Relaxed structures: amorphous La39Sc34Hf27 oxynitride with 50% N

A learned potential made each cell by melting and quenching, and DFT then relaxed it at 0 K.

A cell of the glass, with its volume free (Hf11La17N28O28Sc15), relaxed in r2SCAN+rVV10:
99
Lattice="11.4264 0 0 0 11.4264 0 0 0 11.4264" pbc="T T T"
Hf 8.669 4.642 0.098
O 5.107 10.052 0.249
Sc 3.798 8.569 0.36
N 7.194 3.154 0.512
N 3.975 1.533 0.688
La 9.566 8.147 0.665
Hf 8.84 1.584 0.825
Sc 0.418 10.949 0.957
N 1.447 3.514 1.085
N 2.493 10.236 1.242
N 9.95 3.42 1.317
La 1.79 5.852 1.295
Hf 6.769 10.599 1.447
N 8.733 6.009 1.609
O 4.128 4.739 1.704
N 10.547 0.83 1.809
N 8.013 9.217 2.168
O 11.067 9.488 2.227
O 3.641 7.686 2.315
O 7.705 0.732 2.375
Sc 0.179 2.456 2.515
Hf 3.353 0.036 2.624
Sc 3.276 3.063 2.643
Sc 10.196 5.002 2.808
O 5.309 10.668 2.918
N 1.919 1.405 3.135
La 6.944 3.682 3.074
N 0.399 6.273 3.116
Sc 4.161 5.936 3.411
La 1.304 8.574 3.402
La 9.471 10.79 3.448
N 4.853 2.46 3.792
La 8.017 7.179 3.844
Sc 4.622 8.935 3.804
N 6.007 5.655 4.149
N 2.91 4.528 4.203
O 11.133 3.396 4.307
O 8.931 5.044 4.323
N 2.987 10.216 4.306
O 8.011 2.401 4.613
La 6.232 0.773 4.796
O 6.284 8.423 4.85
O 3.857 7.38 5.088
La 1.343 1.04 5.306
La 1.12 5.37 5.305
N 8.091 10.913 5.406
O 10.905 10.75 5.544
Hf 4.221 3.463 5.56
Sc 9.267 3.453 5.598
O 0.88 8.057 5.674
Sc 5.539 6.561 5.935
N 8.861 8.099 6.163
Hf 7.11 9.439 6.424
La 3.125 9.316 6.571
N 5.595 2.225 6.657
N 2.711 2.584 6.713
Hf 10.703 8.706 6.707
N 5.229 10.489 6.722
Hf 9.43 0.086 6.808
N 10.169 1.974 7.108
N 4.83 4.95 7.095
N 8.231 4.324 7.329
O 2.335 11.286 7.29
Sc 4.322 0.786 7.536
O 2.095 5.609 7.654
O 6.174 7.77 7.675
Hf 6.331 3.634 7.869
O 7.991 10.601 8.096
O 10.644 10.427 8.158
Sc 3.049 3.929 8.259
La 8.496 6.628 8.326
N 10.848 7.51 8.332
La 0.799 1.228 8.501
Sc 9.196 2.999 8.698
La 4.034 6.897 8.87
O 7.35 2.326 9.126
La 0.57 5.739 9.402
N 4.808 0.449 9.499
La 6.05 9.704 9.486
N 1.542 3.129 9.59
O 4.895 3.418 9.655
N 3.223 8.959 9.69
La 0.822 9.154 9.704
Sc 9.067 10.689 9.88
N 10.128 4.449 10.001
O 7.411 5.514 10.098
O 8.251 8.865 10.223
O 9.988 1.562 10.318
O 3.105 5.312 10.422
O 1.455 0.138 10.474
Hf 6.084 1.762 10.586
O 5.144 7.385 10.871
Hf 3.429 11.36 10.95
O 10.606 10.079 11.044
N 7.492 0.216 11.12
Sc 11.279 3.041 11.067
Sc 2.925 3.213 11.088
O 0.659 7.312 11.237
La 5.51 5.179 11.327

A cell of the glass, with its volume free (Hf12La16N28O27Sc14), relaxed in r2SCAN+rVV10:
97
Lattice="11.4566 0 0 0 11.4566 0 0 0 11.4566" pbc="T T T"
N 0.917 10.779 0.031
La 11.186 1.441 0.313
O 0.161 4.598 0.722
O 2.999 6.218 0.765
La 1.72 8.579 0.989
N 6.067 4.381 1.157
La 7.595 7.322 1.296
N 3.841 2.152 1.377
N 5.281 7.717 1.385
La 8.182 10.784 1.521
N 8.737 2.812 1.644
O 5.552 11.085 1.595
La 2.528 0.239 1.91
O 9.103 5.569 2.022
Hf 4.723 5.856 2.014
La 2.173 3.86 2.096
Sc 10.449 4.129 2.343
N 0.826 1.976 2.375
Hf 5.254 9.306 2.604
Sc 5.341 1.674 2.703
Sc 7.435 4.462 2.687
O 0.194 8.268 2.742
N 7.412 9.017 2.843
N 3.136 9.286 2.839
N 9.872 0.131 3.148
Hf 8.601 1.798 3.389
O 6.99 0.521 3.489
O 6.409 5.996 3.463
O 0.391 4.901 3.598
N 3.546 5.322 3.589
O 6.65 2.988 3.818
Hf 10.864 9.794 3.799
N 4.043 0.676 4.176
Sc 0.098 1.271 4.187
La 1.67 6.844 4.271
N 1.088 10.865 4.292
N 9.826 3.004 4.485
Hf 3.088 9.982 4.673
N 5.175 9.395 4.773
Hf 5.966 11.245 5.102
La 7.504 8.284 5.167
La 5.325 4.67 5.254
Hf 0.071 4.142 5.462
N 1.391 2.635 5.692
N 10.36 9.216 5.679
Hf 3.192 1.479 5.935
N 2.174 8.632 5.961
N 7.422 10.336 6.121
O 10.781 0.535 6.286
N 0.956 5.747 6.328
Sc 8.751 2.776 6.483
Sc 0.725 10.209 6.503
O 4.183 3.051 6.688
O 5.035 0.344 6.822
Sc 9.256 10.743 6.845
N 7.183 3.976 6.869
O 4.543 6.079 6.96
N 2.043 0.356 7.168
O 10.508 3.492 7.208
Sc 0.429 1.651 7.4
Hf 3.413 7.738 7.378
O 6.898 8.033 7.69
La 2.652 4.582 7.836
Sc 5.954 9.872 7.794
N 8.251 1.271 7.874
La 0.014 7.304 7.98
La 5.957 2.163 8.135
N 4.163 9.225 8.442
La 7.123 5.641 8.536
O 0.597 9.645 8.504
N 9.316 10.028 8.788
O 9.258 6.836 8.933
N 2.533 6.803 8.955
Sc 10.471 3.691 9.173
O 0.024 2.024 9.405
O 0.119 5.267 9.408
Sc 8.089 8.498 9.436
La 2.48 10.851 9.354
Hf 8.265 0.158 9.603
N 6.612 10.257 9.796
O 4.289 1.185 9.892
O 6.024 3.79 9.854
N 2.807 3.977 10.14
O 8.849 4.193 10.263
O 6.808 7.106 10.447
Sc 10.785 9.755 10.365
La 4.614 7.88 10.479
Sc 1.807 5.604 10.635
O 0.27 7.801 10.752
N 6.992 1.305 11.023
Sc 4.321 3.031 10.958
Hf 5.388 11.391 11.008
O 9.604 11.414 11.127
La 10.103 6.265 11.15
O 3.797 10.01 11.274
Hf 7.422 3.266 11.374
O 9.087 8.657 11.368

A cell of the glass, with its volume free (Hf12La18N29O30Sc15), relaxed in r2SCAN+rVV10:
104
Lattice="11.5958 0 0 0 11.5958 0 0 0 11.5958" pbc="T T T"
O 6.533 8.304 0.015
O 4.849 0.068 0.069
La 5.361 5.685 0.102
Sc 1.212 8.866 0.261
N 5.251 3.403 0.434
N 0.013 6.978 0.355
Hf 10.19 8.503 0.899
N 2.721 7.476 0.961
O 8.311 3.489 1.05
N 2.428 10.419 1.068
N 1.818 4.382 1.232
Hf 3.349 3.064 1.296
O 8.557 9.728 1.31
O 11.253 0.777 1.718
O 10.79 4.663 1.799
Hf 0.335 2.896 1.907
Hf 8.805 5.166 2.098
O 6.815 5.811 2.06
Sc 1.148 6.202 2.058
O 6.616 0.29 2.203
Sc 4.632 11.35 2.159
N 2.213 1.579 2.278
O 9.245 7.194 2.316
N 4.888 9.38 2.309
La 6.574 2.743 2.4
N 11.328 9.239 2.393
La 6.97 8.254 2.513
Sc 1.193 11.203 2.685
Sc 3.037 8.636 2.761
La 9.517 11.368 2.939
N 4.346 3.289 3.117
O 2.606 6.836 3.705
O 0.062 6.469 3.819
O 8.383 1.572 3.882
Hf 10.399 8.127 3.945
O 0.202 3.254 3.984
N 8.723 4.529 3.961
O 4.559 0.531 4.215
Sc 3.037 2.048 4.153
N 2.172 9.976 4.155
O 11.476 0.138 4.324
La 4.249 5.289 4.298
N 8.696 9.451 4.323
O 5.971 7.045 4.616
Sc 10.735 4.914 4.776
La 6.816 11.284 4.768
Hf 7.533 5.955 5.259
Hf 8.276 2.917 5.39
O 9.467 6.705 5.384
Sc 1.449 7.138 5.426
Sc 3.554 10.729 5.433
O 3.264 3.718 5.661
N 11.43 8.602 5.718
Hf 0.665 10.445 5.695
N 6.616 4.183 5.772
N 2.321 0.802 5.93
La 0.207 2.106 6.063
N 5.419 9.933 6.208
O 0.705 5.464 6.3
N 7.281 1.322 6.442
La 5.056 2.364 6.479
N 9.844 3.593 6.53
Sc 5.377 7.865 6.52
La 8.92 8.759 6.603
N 3.278 7.131 6.736
N 7.244 6.944 7.103
O 10.935 11.39 7.124
N 2.119 10.065 7.277
La 2.833 4.897 7.856
Hf 2.393 0.461 8.029
O 1.672 2.453 8.039
La 10.694 5.607 8.11
O 4.386 0.804 8.158
Sc 5.476 10.554 8.206
La 8.716 0.741 8.277
La 7.281 4.542 8.334
Hf 3.045 8.531 8.31
O 4.966 3.695 8.386
O 9.852 7.916 8.58
O 5.105 8.564 8.634
La 11.49 9.6 8.918
N 7.356 10.503 9.005
O 7.531 2.509 9.498
La 7.514 7.917 9.48
N 0.981 4.891 9.626
O 3.552 10.498 9.627
N 1.709 8.3 9.816
N 1.091 0.429 9.872
O 3.746 6.242 9.893
Sc 1.224 2.775 10.013
N 9.537 4.748 9.97
O 6.73 5.876 10.022
La 5.304 2.153 10.125
N 9.187 0.75 10.73
Sc 1.999 6.397 10.735
Sc 9.052 2.922 10.888
O 2.967 2.149 10.956
Hf 2.788 0.08 11.115
N 10.994 9.906 11.176
Hf 11.073 0.465 11.295
Sc 11.119 4.968 11.26
N 11.268 2.698 11.422
La 4.353 8.875 11.363
La 7.387 11.022 11.481

A cell of the glass, with its volume free (Hf11La17N28O28Sc15), relaxed in r2SCAN+rVV10:
99
Lattice="11.5483 0 0 0 11.5483 0 0 0 11.5483" pbc="T T T"
N 3.91 7.649 0.319
O 0.397 4.72 0.439
N 3.546 4.459 0.62
N 7.672 10.912 0.6
O 0.903 7.832 0.733
N 10.368 9.659 0.737
Sc 7.959 1.433 0.996
La 6.248 8.931 1.127
La 0.308 0.281 1.235
La 4.499 0.688 1.213
Sc 10.12 5.113 1.261
N 6.559 6.431 1.262
Hf 4.579 6.047 1.431
La 2.737 9.188 1.764
O 0.799 2.491 1.992
O 9.749 6.839 2.161
Sc 11.144 8.203 2.191
Sc 8.982 10.354 2.203
O 2.331 0.058 2.408
N 9.537 0.859 2.51
O 6.32 1.496 2.543
N 8.736 3.653 2.47
O 4.823 10.184 2.508
La 1.856 4.73 2.696
Hf 10.68 2.885 3.095
La 7.724 6.07 3.3
N 7.555 9.212 3.269
N 3.878 6.127 3.373
N 11.246 4.766 3.495
N 1.481 8.214 3.581
Hf 7.455 2.621 3.752
N 10.406 9.884 3.86
O 3.033 3.366 4.198
La 2.182 1.253 4.393
La 6.054 10.805 4.408
Hf 9.905 0.354 4.566
N 6.612 4.235 4.618
N 11.305 1.821 4.734
Hf 3.034 7.367 4.841
Sc 4.595 4.537 4.872
Sc 8.722 8.927 4.903
Sc 0.48 9.282 5.001
N 7.947 1.11 5.128
O 8.646 7 5.36
La 10.91 5.851 5.62
N 4.211 0.366 5.67
O 3.917 8.909 5.899
O 1.538 10.782 5.923
O 4.44 6.234 6.086
N 1.611 6.741 6.134
N 7.641 9.949 6.429
N 10.152 0.144 6.65
N 11.105 8.706 6.825
Sc 11.067 2.237 6.894
N 4.512 3.587 6.875
N 0.156 4.183 7.021
Hf 3.313 10.516 6.995
Hf 8.197 0.258 7.055
Hf 4.837 1.677 7.074
La 7.033 4.862 7.166
La 2.468 4.712 7.397
Sc 4.789 7.638 7.518
Hf 0.004 10.594 7.666
O 9.199 5.873 7.923
Hf 1.318 7.846 7.897
La 8.769 8.101 7.89
O 6.606 1.433 7.956
O 6.57 6.959 8.091
O 0.649 1.027 8.224
N 9.508 2.552 8.333
O 3.727 0.662 8.446
O 4.692 9.57 8.41
N 1.909 9.821 8.53
N 3.134 7.219 8.795
La 10.675 4.629 9.206
O 8.323 0.013 9.255
N 6.663 4.167 9.429
O 0.236 7.278 9.478
N 10.687 10.416 9.535
Sc 10.327 1.107 9.572
Sc 7.74 2.439 9.561
La 6.019 11.159 9.631
N 2.06 4.075 9.652
Sc 1.979 0.434 9.754
Sc 3.474 9.033 9.996
La 4.507 3.379 10.192
O 7.867 8.632 10.194
La 7.329 6.155 10.527
Sc 0.245 9.064 10.733
Hf 8.967 10.163 10.749
O 0.434 1.465 10.799
La 2.062 6.175 10.844
O 6.194 1.642 11.002
O 9.145 1.896 11.047
O 9.295 5.281 11.034
O 3.058 1.573 11.109
O 1.781 10.333 11.221
O 4.618 10.357 11.207
Sc 1.581 3.097 11.396

A cell of the glass, with its volume free (Hf12La16N28O27Sc14), relaxed in r2SCAN+rVV10:
97
Lattice="11.2956 0 0 0 11.2956 0 0 0 11.2956" pbc="T T T"
N 5.108 2.863 0.032
Sc 3.528 9.847 0.113
O 8.411 10.825 0.052
Hf 5.871 7.101 0.284
La 0.623 2.99 0.419
Sc 10.267 0.18 0.469
La 7.148 1.757 0.468
N 5.023 11.272 0.605
N 4.437 5.697 0.789
O 2.492 8.086 0.89
N 10.843 7.532 1.04
O 7.392 3.931 1.118
La 8.753 8.698 1.345
O 9.978 1.971 1.387
Hf 0.816 9.113 1.523
Sc 5.172 4.023 1.679
O 1.095 4.878 1.763
Sc 3.037 1.117 1.906
O 2.453 10.487 2.021
N 6.457 8.025 2.099
O 8.611 5.87 2.292
O 10.453 10.395 2.352
O 1.291 1.933 2.46
O 3.65 3.12 2.658
La 3.687 6.925 2.734
O 6.357 2.274 3.027
La 5.811 10.437 2.962
Hf 7.794 4.096 3.057
La 10.938 6.236 3.1
Sc 10.693 1.755 3.361
Sc 1.868 3.839 3.517
N 6.017 5.138 3.642
Hf 7.314 6.984 3.645
O 1.273 8.403 3.602
N 9.091 8.067 3.91
N 4.042 0.453 4.012
N 8.929 2.721 3.983
N 4.341 8.836 3.991
O 2.101 5.862 4.085
Sc 2.723 10.048 4.1
Hf 4.531 2.376 4.344
Hf 9.696 10.017 4.277
N 0.13 3.335 4.43
N 7.935 10.913 4.603
Sc 7.521 1.668 4.863
O 11.141 0.357 5.001
N 8.497 5.367 5.058
N 2.835 3.005 5.386
Hf 1.76 7.401 5.466
Sc 9.744 3.769 5.614
Hf 6.54 4.947 5.725
O 6.607 7.165 5.683
N 5.943 2.854 5.796
N 11.282 6.516 5.95
Sc 4.816 8.203 5.877
Hf 9.464 7.22 6.008
Hf 1.053 2.323 6.063
O 10.054 9.285 6.147
N 2.259 9.439 6.154
N 3.466 6.798 6.521
Sc 0.553 10.54 6.638
N 8.47 2.22 6.833
La 3.871 0.151 7.247
N 0.092 3.731 7.203
La 3.529 4.465 7.216
La 8.502 10.976 7.204
N 1.583 0.845 7.457
O 5.171 9.184 7.553
N 6.027 4.826 7.724
Hf 6.626 2.665 7.891
N 9.272 6.572 8.008
Hf 11.135 5.681 8.158
O 6.371 0.608 8.254
La 6.913 7.078 8.374
O 10.753 10.632 8.378
O 8.057 9.253 8.502
O 4.519 2.593 8.618
La 3.124 8.119 8.598
La 9.987 2.589 8.755
N 0.881 7.254 9.003
O 3.24 5.325 9.374
N 3.314 10.727 9.467
Sc 1.224 0.127 9.572
O 7.772 2.941 9.635
La 10.292 8.657 9.555
La 6.322 10.121 9.857
Sc 4.972 4.451 10.013
N 10.82 4.636 10.016
O 11.053 1.348 10.297
Sc 4.124 1.397 10.327
O 6.55 5.679 10.255
N 4.843 8.375 10.456
O 7.88 7.706 10.794
La 8.776 5.32 11.028
La 1.707 6.154 11.059
N 0.453 10.112 11.068
O 2.365 1.485 11.213

A cell of the glass, with its volume free (Hf11La17N28O28Sc15), relaxed in r2SCAN+rVV10:
99
Lattice="11.3572 0 0 0 11.3572 0 0 0 11.3572" pbc="T T T"
O 2.116 1.794 0.077
O 10.326 2.823 0.069
O 8.108 5.914 0.113
N 5.167 10.041 0.105
Hf 5.355 5.191 0.204
La 10.678 6.486 0.192
La 8.338 9.343 0.423
O 5.994 3.247 0.458
N 4.61 7.203 0.51
N 1.628 7.381 0.509
O 1.744 10.15 0.73
Sc 3.212 8.728 0.935
La 8.608 1.121 1.927
N 0.197 5.106 1.947
Sc 2.237 1.614 2.062
Sc 10.698 3.331 2.103
La 2.341 5.356 2.149
Hf 5.418 10.493 2.093
Sc 8.125 5.453 2.211
La 0.329 9.043 2.342
N 6.883 8.993 2.325
N 9.879 7.374 2.448
Sc 5.575 7.497 2.402
N 0.23 1.413 2.459
N 8.607 3.481 2.467
N 5.965 5.401 2.455
O 3.667 0.253 2.581
N 6.501 0.751 2.733
La 5.451 2.89 2.674
O 3.983 8.815 2.884
N 9.764 10.541 2.885
O 3.062 3.205 3.063
Sc 10.882 6.017 3.804
N 1.506 7.057 3.937
La 8.538 8.64 3.965
Hf 10.949 0.421 4.15
O 10.754 3.961 4.316
N 8.34 5.773 4.359
Sc 3.462 7.268 4.54
Sc 8.682 3.63 4.551
O 5.682 7.446 4.553
Sc 6.269 5.482 4.707
N 0.842 10.186 4.668
La 3.304 10.788 4.837
O 9.245 1.472 5.007
O 6.587 3.401 4.965
La 6.727 0.735 5.18
O 0.862 1.706 5.405
O 5.664 10.096 5.379
O 4.447 1.387 5.504
O 4.12 5.589 5.516
Sc 0.85 8.337 5.598
La 3.014 3.421 5.727
O 10.821 6.814 5.922
O 2.948 8.578 5.853
Hf 11.088 3.23 6.224
Hf 6.185 8.388 6.3
Sc 8.888 6.132 6.448
N 8.152 8.253 6.45
N 9.06 3.883 6.675
O 6.695 5.806 6.865
N 1.055 4.447 7.045
O 9.9 10.821 7.018
Sc 9.086 1.235 7.142
Sc 6.965 3.614 7.238
La 0.92 0.154 7.416
Sc 4.6 1.446 7.628
N 6.961 1.519 7.565
N 4.703 3.712 7.642
O 2.621 1.918 7.675
Hf 4.719 5.742 7.739
O 3.424 10.686 7.715
Hf 0.66 6.245 7.912
N 0.862 8.464 7.884
Hf 3.049 8.67 7.9
N 10.744 2.02 8.031
N 5.088 8.151 7.987
N 2.8 6.432 8.284
La 9.559 8.91 8.28
N 9.654 6.318 8.634
O 7.676 4.026 9.238
La 10.089 3.812 9.301
La 2.508 3.308 9.457
Hf 7.737 6.104 9.541
O 4.67 1.592 9.631
N 1.013 11.023 9.626
N 5.619 6.066 9.669
O 0.863 5.429 9.837
O 7.445 8.232 9.833
O 3.201 8.675 10.006
Hf 5.409 8.235 10.097
La 6.854 1.862 10.16
Sc 0.952 9.118 10.259
Hf 2.736 6.449 10.412
La 3.288 11.316 10.379
N 10.423 8.867 10.887
O 8.47 0.283 11.091
La 11.158 0.623 11.256
N 3.411 4.726 11.269
